Relaxed crystal structures

SrAl2O4 (P21/c), relaxed in HSE06:
{"group": "P2_1/c", "cell": {"a": 8.318, "b": 8.806, "c": 10.416, "beta": 93.94}, "sites": [["Sr", "4e", 0.0013, 0.2168, 0.3719], ["Sr", "4e", 0.4694, 0.746, 0.1473], ["Al", "4e", 0.1816, 0.0602, 0.1388], ["Al", "4e", 0.2126, 0.565, 0.3684], ["Al", "4e", 0.2974, 0.1046, 0.619], ["Al", "4e", 0.3069, 0.596, 0.8881], ["O", "4e", 0.0142, -0.0036, 0.8289], ["O", "4e", 0.1688, 0.2444, 0.0765], ["O", "4e", 0.2249, 0.5609, 0.0368], ["O", "4e", 0.2279, 0.7476, 0.2999], ["O", "4e", 0.2577, 0.5749, 0.5352], ["O", "4e", 0.2878, 0.0678, 0.2917], ["O", "4e", 0.3281, 0.0621, 0.7842], ["O", "4e", 0.4917, 0.1507, 0.5764]]}

CaGa2O4 (P21/c), relaxed in HSE06:
{"group": "P2_1/c", "cell": {"a": 8.004, "b": 8.85, "c": 10.621, "beta": 94.96}, "sites": [["Ca", "4e", 0.0013, 0.2151, 0.1279], ["Ca", "4e", 0.4625, 0.2391, 0.1442], ["Ga", "4e", 0.1757, 0.5555, 0.1385], ["Ga", "4e", 0.2347, 0.0581, 0.3695], ["Ga", "4e", 0.2909, 0.6084, 0.6167], ["Ga", "4e", 0.3008, 0.0959, 0.89], ["O", "4e", 0.0274, 0.5279, 0.8291], ["O", "4e", 0.1393, 0.7434, 0.0696], ["O", "4e", 0.2098, 0.0709, 0.0434], ["O", "4e", 0.233, 0.2438, 0.2861], ["O", "4e", 0.2767, 0.0821, 0.5405], ["O", "4e", 0.2749, 0.5846, 0.3022], ["O", "4e", 0.3675, 0.5663, 0.7821], ["O", "4e", 0.4877, 0.662, 0.5529]]}

CaGa2S4 (P21/c), relaxed in HSE06:
{"group": "P2_1/c", "cell": {"a": 7.287, "b": 27.219, "c": 6.878, "beta": 109.35}, "sites": [["Ca", "4e", 0.0487, 0.193, 0.0986], ["Ca", "4e", 0.3283, 0.5705, 0.9426], ["Ga", "4e", 0.0179, 0.0647, 0.2329], ["Ga", "4e", 0.2668, 0.0516, 0.9429], ["Ga", "4e", 0.2901, 0.1504, 0.6308], ["Ga", "4e", 0.4481, 0.7347, 0.0802], ["S", "4e", 0.0107, 0.5971, 0.5862], ["S", "4e", 0.0185, 0.6303, 0.0738], ["S", "4e", 0.2137, 0.5149, 0.2359], ["S", "4e", 0.2422, 0.7473, 0.7543], ["S", "4e", 0.2644, 0.2209, 0.8071], ["S", "4e", 0.3141, 0.0295, 0.2802], ["S", "4e", 0.4298, 0.1579, 0.3749], ["S", "4e", 0.486, 0.0979, 0.8581]]}

CaGa2S4 (P21/c), relaxed in HSE06:
{"group": "P2_1/c", "cell": {"a": 9.766, "b": 10.468, "c": 12.662, "beta": 95.67}, "sites": [["Ca", "4e", -0.019, 0.1967, 0.1432], ["Ca", "4e", 0.4465, 0.2128, 0.1607], ["Ga", "4e", 0.1715, 0.5567, 0.1362], ["Ga", "4e", 0.2326, 0.0544, 0.3708], ["Ga", "4e", 0.2932, 0.6083, 0.6173], ["Ga", "4e", 0.31, 0.0956, 0.8919], ["S", "4e", 0.0271, 0.5349, 0.8113], ["S", "4e", 0.1146, 0.7551, 0.0772], ["S", "4e", 0.206, 0.0784, 0.0447], ["S", "4e", 0.2205, 0.2471, 0.2828], ["S", "4e", 0.2968, 0.0737, 0.5447], ["S", "4e", 0.2832, 0.5954, 0.3047], ["S", "4e", 0.3893, 0.5573, 0.7824], ["S", "4e", 0.4835, 0.6847, 0.5492]]}

CaAl2O4 (P21/c), relaxed in HSE06:
{"group": "P2_1/c", "cell": {"a": 7.99, "b": 8.626, "c": 10.266, "beta": 95.01}, "sites": [["Ca", "4e", 0.0081, 0.219, 0.1254], ["Ca", "4e", 0.4674, 0.2441, 0.1445], ["Al", "4e", 0.1796, 0.5576, 0.1393], ["Al", "4e", 0.223, 0.0595, 0.3672], ["Al", "4e", 0.2935, 0.6078, 0.6157], ["Al", "4e", 0.3067, 0.0973, 0.8894], ["O", "4e", 0.0191, 0.5119, 0.8282], ["O", "4e", 0.1528, 0.7427, 0.0713], ["O", "4e", 0.2174, 0.0656, 0.0384], ["O", "4e", 0.2322, 0.2444, 0.2922], ["O", "4e", 0.2666, 0.0782, 0.537], ["O", "4e", 0.2899, 0.5737, 0.2955], ["O", "4e", 0.3452, 0.568, 0.7828], ["O", "4e", 0.4877, 0.6578, 0.5619]]}
